Relaxed structures from a DFT study of HF adsorbed on Mo(110) precovered with 8.0 O per nm²

They can include metastable forms and reference structures, such as a clean host or a free molecule. Learned potentials proposed many of the starting structures, and made any amorphous part.

A slab (FHMo64O9), relaxed in rev-vdW-DF2 with the first 32 atoms held:
75
Lattice="10.9074 0 0 -3.6358 10.2836 0 0 0 22.5" pbc="T T F"
Mo 0 0 6
Mo 2.727 0 6
Mo 5.454 0 6
Mo 8.181 0 6
Mo -0.909 2.571 6
Mo 1.818 2.571 6
Mo 4.545 2.571 6
Mo 7.272 2.571 6
Mo -1.818 5.142 6
Mo 0.909 5.142 6
Mo 3.636 5.142 6
Mo 6.363 5.142 6
Mo -2.727 7.713 6
Mo 0 7.713 6
Mo 2.727 7.713 6
Mo 5.454 7.713 6
Mo 0.909 1.285 8.226
Mo 3.636 1.285 8.226
Mo 6.363 1.285 8.226
Mo 9.089 1.285 8.226
Mo 0 3.856 8.226
Mo 2.727 3.856 8.226
Mo 5.454 3.856 8.226
Mo 8.181 3.856 8.226
Mo -0.909 6.427 8.226
Mo 1.818 6.427 8.226
Mo 4.545 6.427 8.226
Mo 7.272 6.427 8.226
Mo -1.818 8.998 8.226
Mo 0.909 8.998 8.226
Mo 3.636 8.998 8.226
Mo 6.363 8.998 8.226
Mo 4.533 2.591 10.445
Mo 9.079 5.165 10.436
Mo -0.008 7.704 10.434
Mo 2.731 7.702 10.437
Mo 5.466 7.717 10.423
Mo 8.161 7.734 10.395
Mo 2.712 0 10.495
Mo -0.905 2.569 10.46
Mo 1.796 2.555 10.485
Mo 7.255 2.598 10.504
Mo 0.919 5.131 10.512
Mo 3.652 5.143 10.497
Mo 6.358 5.16 10.491
Mo 1.8 10.279 10.488
Mo 4.531 10.281 10.511
Mo 7.274 10.267 10.477
Mo 2.743 3.752 12.65
Mo 7.25 6.424 12.64
Mo -1.014 6.498 12.56
Mo 4.431 6.488 12.649
Mo 3.62 1.301 12.669
Mo 9.088 1.308 12.674
Mo 6.189 1.394 12.698
Mo 8.179 3.824 12.678
Mo -0.127 3.94 12.705
Mo 1.734 6.487 12.707
Mo -1.747 8.991 12.67
Mo 1.024 8.976 12.678
Mo 3.739 8.967 12.702
Mo 6.44 8.954 12.672
Mo 0.754 1.349 12.823
Mo 5.359 3.78 12.815
O 7.723 2.212 13.85
O 6.752 4.881 13.817
O 0.274 5.606 13.828
O 5.11 9.946 13.836
O -0.365 10.003 13.821
O 2.385 9.952 13.845
O 1.266 2.972 13.871
O 3.124 5.511 13.894
O -3.099 9.943 13.863
H 3.895 4.67 14.873
F 4.566 3.954 15.07

A slab (FHMo64O9), relaxed in rev-vdW-DF2 with the first 32 atoms held:
75
Lattice="10.9074 0 0 -3.6358 10.2836 0 0 0 22.5" pbc="T T F"
Mo 0 0 6
Mo 2.727 0 6
Mo 5.454 0 6
Mo 8.181 0 6
Mo -0.909 2.571 6
Mo 1.818 2.571 6
Mo 4.545 2.571 6
Mo 7.272 2.571 6
Mo -1.818 5.142 6
Mo 0.909 5.142 6
Mo 3.636 5.142 6
Mo 6.363 5.142 6
Mo -2.727 7.713 6
Mo 0 7.713 6
Mo 2.727 7.713 6
Mo 5.454 7.713 6
Mo 0.909 1.285 8.226
Mo 3.636 1.285 8.226
Mo 6.363 1.285 8.226
Mo 9.089 1.285 8.226
Mo 0 3.856 8.226
Mo 2.727 3.856 8.226
Mo 5.454 3.856 8.226
Mo 8.181 3.856 8.226
Mo -0.909 6.427 8.226
Mo 1.818 6.427 8.226
Mo 4.545 6.427 8.226
Mo 7.272 6.427 8.226
Mo -1.818 8.998 8.226
Mo 0.909 8.998 8.226
Mo 3.636 8.998 8.226
Mo 6.363 8.998 8.226
Mo 2.707 0.016 10.393
Mo 6.339 5.152 10.425
Mo -0.01 7.732 10.437
Mo 1.81 10.278 10.429
Mo 4.556 10.27 10.446
Mo 7.273 10.277 10.442
Mo 1.822 2.549 10.479
Mo 4.531 2.564 10.492
Mo 7.26 2.571 10.488
Mo 9.99 2.574 10.508
Mo 0.916 5.142 10.461
Mo 3.62 5.128 10.492
Mo -1.825 5.161 10.498
Mo -2.733 7.734 10.479
Mo 2.734 7.702 10.51
Mo 5.46 7.725 10.502
Mo 7.204 6.393 12.648
Mo -1.821 8.999 12.615
Mo 0.804 9.072 12.564
Mo 1.004 1.249 12.67
Mo 9.213 1.25 12.707
Mo 3.725 1.288 12.668
Mo 6.475 1.28 12.671
Mo 0.014 3.881 12.671
Mo 5.465 3.896 12.665
Mo 8.031 3.944 12.704
Mo -0.906 6.388 12.696
Mo 4.598 6.362 12.701
Mo 1.698 6.508 12.701
Mo 3.545 9.053 12.69
Mo 2.587 3.927 12.836
Mo 6.239 9.11 12.793
O -0.319 2.232 13.837
O 7.846 2.234 13.847
O 5.101 2.309 13.819
O 2.089 8.179 13.822
O 2.372 2.235 13.864
O -1.359 4.775 13.853
O 3.095 5.541 13.872
O -2.388 7.404 13.856
O 4.871 8.046 13.851
H 7.741 8.251 14.844
F 7.085 8.976 15.035

A slab (FHMo64O9), relaxed in rev-vdW-DF2 with the first 32 atoms held:
75
Lattice="10.9074 0 0 -3.6358 10.2836 0 0 0 22.5" pbc="T T F"
Mo 0 0 6
Mo 2.727 0 6
Mo 5.454 0 6
Mo 8.181 0 6
Mo -0.909 2.571 6
Mo 1.818 2.571 6
Mo 4.545 2.571 6
Mo 7.272 2.571 6
Mo -1.818 5.142 6
Mo 0.909 5.142 6
Mo 3.636 5.142 6
Mo 6.363 5.142 6
Mo -2.727 7.713 6
Mo 0 7.713 6
Mo 2.727 7.713 6
Mo 5.454 7.713 6
Mo 0.909 1.285 8.226
Mo 3.636 1.285 8.226
Mo 6.363 1.285 8.226
Mo 9.089 1.285 8.226
Mo 0 3.856 8.226
Mo 2.727 3.856 8.226
Mo 5.454 3.856 8.226
Mo 8.181 3.856 8.226
Mo -0.909 6.427 8.226
Mo 1.818 6.427 8.226
Mo 4.545 6.427 8.226
Mo 7.272 6.427 8.226
Mo -1.818 8.998 8.226
Mo 0.909 8.998 8.226
Mo 3.636 8.998 8.226
Mo 6.363 8.998 8.226
Mo 0.01 -0.001 10.428
Mo 2.71 0.016 10.396
Mo 6.339 5.153 10.429
Mo -0.011 7.733 10.442
Mo 1.81 10.276 10.433
Mo 4.552 10.272 10.438
Mo 1.822 2.554 10.481
Mo 4.53 2.566 10.494
Mo 7.257 2.568 10.487
Mo 9.989 2.572 10.513
Mo 0.914 5.142 10.466
Mo 3.617 5.131 10.496
Mo 9.078 5.161 10.5
Mo -2.73 7.734 10.476
Mo 2.735 7.704 10.516
Mo 5.461 7.723 10.498
Mo -1.839 9.001 12.643
Mo 0.799 9.067 12.568
Mo 0.997 1.243 12.664
Mo 3.718 1.285 12.669
Mo 6.475 1.273 12.675
Mo 9.197 1.254 12.683
Mo 0.01 3.885 12.682
Mo 5.458 3.891 12.668
Mo 8.025 3.949 12.701
Mo -0.911 6.389 12.695
Mo 4.592 6.351 12.703
Mo 7.203 6.385 12.673
Mo 1.698 6.511 12.71
Mo 3.547 9.056 12.7
Mo 6.251 9.073 12.705
Mo 2.578 3.921 12.842
O 7.847 2.232 13.843
O 5.099 2.302 13.82
O -2.451 7.448 13.803
O 4.945 8.069 13.839
O 2.098 8.179 13.829
O -0.324 2.217 13.867
O 2.364 2.225 13.868
O -1.362 4.782 13.859
O 3.094 5.539 13.878
H 10.28 1.122 15.244
F 10.032 0.243 15.524

A slab (FHMo64O9), relaxed in rev-vdW-DF2 with the first 32 atoms held:
75
Lattice="10.9074 0 0 -3.6358 10.2836 0 0 0 22.5" pbc="T T F"
Mo 0 0 6
Mo 2.727 0 6
Mo 5.454 0 6
Mo 8.181 0 6
Mo -0.909 2.571 6
Mo 1.818 2.571 6
Mo 4.545 2.571 6
Mo 7.272 2.571 6
Mo -1.818 5.142 6
Mo 0.909 5.142 6
Mo 3.636 5.142 6
Mo 6.363 5.142 6
Mo -2.727 7.713 6
Mo 0 7.713 6
Mo 2.727 7.713 6
Mo 5.454 7.713 6
Mo 0.909 1.285 8.226
Mo 3.636 1.285 8.226
Mo 6.363 1.285 8.226
Mo 9.089 1.285 8.226
Mo 0 3.856 8.226
Mo 2.727 3.856 8.226
Mo 5.454 3.856 8.226
Mo 8.181 3.856 8.226
Mo -0.909 6.427 8.226
Mo 1.818 6.427 8.226
Mo 4.545 6.427 8.226
Mo 7.272 6.427 8.226
Mo -1.818 8.998 8.226
Mo 0.909 8.998 8.226
Mo 3.636 8.998 8.226
Mo 6.363 8.998 8.226
Mo 0.01 0 10.427
Mo 2.704 0.015 10.398
Mo 6.335 5.142 10.447
Mo -0.007 7.732 10.444
Mo 1.808 10.277 10.431
Mo 4.555 10.276 10.434
Mo 1.815 2.546 10.466
Mo 4.531 2.57 10.517
Mo 7.246 2.57 10.496
Mo 9.991 2.574 10.51
Mo 0.91 5.149 10.456
Mo 3.623 5.126 10.495
Mo 9.078 5.164 10.502
Mo -2.733 7.729 10.479
Mo 2.739 7.701 10.511
Mo 5.466 7.723 10.482
Mo -1.834 9.006 12.649
Mo 0.806 9.059 12.56
Mo 1.007 1.255 12.677
Mo 3.722 1.283 12.673
Mo 6.478 1.27 12.665
Mo 9.21 1.26 12.703
Mo -0.003 3.886 12.674
Mo 2.581 3.921 12.737
Mo 7.996 3.954 12.701
Mo -0.895 6.393 12.693
Mo 4.612 6.392 12.651
Mo 7.215 6.405 12.683
Mo 1.718 6.486 12.717
Mo 3.545 9.061 12.696
Mo 6.255 9.075 12.674
Mo 5.483 3.92 12.819
O -0.332 2.248 13.838
O 5.105 2.21 13.842
O 7.848 2.23 13.849
O -1.374 4.784 13.847
O -2.427 7.446 13.81
O 4.955 8.085 13.837
O 2.103 8.172 13.824
O 2.379 2.251 13.858
O 3.117 5.533 13.922
H 4.158 5.032 14.892
F 5.038 4.596 15.077

A slab (FHMo64O9), relaxed in rev-vdW-DF2 with the first 32 atoms held:
75
Lattice="10.9074 0 0 -3.6358 10.2836 0 0 0 22.5" pbc="T T F"
Mo 0 0 6
Mo 2.727 0 6
Mo 5.454 0 6
Mo 8.181 0 6
Mo -0.909 2.571 6
Mo 1.818 2.571 6
Mo 4.545 2.571 6
Mo 7.272 2.571 6
Mo -1.818 5.142 6
Mo 0.909 5.142 6
Mo 3.636 5.142 6
Mo 6.363 5.142 6
Mo -2.727 7.713 6
Mo 0 7.713 6
Mo 2.727 7.713 6
Mo 5.454 7.713 6
Mo 0.909 1.285 8.226
Mo 3.636 1.285 8.226
Mo 6.363 1.285 8.226
Mo 9.089 1.285 8.226
Mo 0 3.856 8.226
Mo 2.727 3.856 8.226
Mo 5.454 3.856 8.226
Mo 8.181 3.856 8.226
Mo -0.909 6.427 8.226
Mo 1.818 6.427 8.226
Mo 4.545 6.427 8.226
Mo 7.272 6.427 8.226
Mo -1.818 8.998 8.226
Mo 0.909 8.998 8.226
Mo 3.636 8.998 8.226
Mo 6.363 8.998 8.226
Mo 2.715 0.022 10.446
Mo -0.898 2.568 10.428
Mo 1.8 2.585 10.399
Mo 4.538 2.565 10.431
Mo 7.279 2.562 10.436
Mo 5.43 7.725 10.429
Mo -0.003 0.024 10.485
Mo 8.188 0.004 10.493
Mo 0.914 5.123 10.478
Mo 3.621 5.137 10.494
Mo 6.348 5.139 10.488
Mo 9.079 5.14 10.511
Mo 0.003 7.713 10.463
Mo 2.705 7.702 10.5
Mo 8.169 7.734 10.5
Mo 1.828 10.274 10.515
Mo 3.53 1.357 12.568
Mo 0.904 1.296 12.676
Mo 6.274 1.344 12.7
Mo 8.974 1.343 12.674
Mo 0.074 3.821 12.65
Mo 5.568 3.841 12.675
Mo 8.293 3.82 12.7
Mo 2.81 3.864 12.66
Mo -0.896 6.456 12.675
Mo 4.55 6.462 12.671
Mo 7.113 6.52 12.698
Mo 3.681 8.92 12.707
Mo 6.294 8.948 12.683
Mo -1.821 8.969 12.693
Mo 0.798 9.072 12.708
Mo 1.669 6.493 12.829
O 7.681 0.363 13.841
O 4.824 0.461 13.826
O -1.242 4.802 13.831
O 6.935 4.807 13.844
O 4.192 4.872 13.822
O -2.268 7.357 13.849
O -3.358 10.003 13.808
O 1.462 4.771 13.907
O 2.192 8.103 13.888
H 1.1 3.524 15.158
F 0.815 2.628 15.339

A slab (Mo64O9), relaxed in rev-vdW-DF2 with the first 32 atoms held:
73
Lattice="10.9074 0 0 -3.6358 10.2836 0 0 0 22.5" pbc="T T F"
Mo 0 0 6
Mo 2.727 0 6
Mo 5.454 0 6
Mo 8.181 0 6
Mo -0.909 2.571 6
Mo 1.818 2.571 6
Mo 4.545 2.571 6
Mo 7.272 2.571 6
Mo -1.818 5.142 6
Mo 0.909 5.142 6
Mo 3.636 5.142 6
Mo 6.363 5.142 6
Mo -2.727 7.713 6
Mo 0 7.713 6
Mo 2.727 7.713 6
Mo 5.454 7.713 6
Mo 0.909 1.285 8.226
Mo 3.636 1.285 8.226
Mo 6.363 1.285 8.226
Mo 9.089 1.285 8.226
Mo 0 3.856 8.226
Mo 2.727 3.856 8.226
Mo 5.454 3.856 8.226
Mo 8.181 3.856 8.226
Mo -0.909 6.427 8.226
Mo 1.818 6.427 8.226
Mo 4.545 6.427 8.226
Mo 7.272 6.427 8.226
Mo -1.818 8.998 8.226
Mo 0.909 8.998 8.226
Mo 3.636 8.998 8.226
Mo 6.363 8.998 8.226
Mo 4.521 2.582 10.428
Mo 9.079 5.162 10.441
Mo -0.008 7.705 10.434
Mo 2.735 7.704 10.439
Mo 5.464 7.713 10.428
Mo 8.162 7.728 10.399
Mo 8.17 0 10.513
Mo -0.904 2.571 10.465
Mo 1.798 2.561 10.496
Mo 7.26 2.591 10.499
Mo 0.917 5.132 10.515
Mo 3.643 5.148 10.492
Mo 6.361 5.162 10.476
Mo -0.925 10.278 10.495
Mo 1.802 10.281 10.488
Mo 7.275 10.266 10.48
Mo 7.249 6.426 12.647
Mo -1.018 6.495 12.569
Mo 3.64 1.32 12.67
Mo 9.098 1.312 12.676
Mo 6.204 1.377 12.701
Mo 2.776 3.782 12.701
Mo 5.386 3.81 12.676
Mo 8.18 3.821 12.692
Mo -0.118 3.94 12.708
Mo 1.728 6.486 12.701
Mo 4.431 6.49 12.682
Mo -1.737 8.997 12.671
Mo 1.023 8.983 12.676
Mo 3.751 8.963 12.702
Mo 6.447 8.952 12.674
Mo 0.763 1.352 12.837
O 6.638 4.87 13.809
O 3.135 5.507 13.843
O 0.28 5.607 13.831
O 2.39 9.949 13.846
O 5.122 9.945 13.837
O -0.355 10.014 13.821
O 7.724 2.212 13.852
O 1.28 2.971 13.876
O -3.091 9.943 13.865
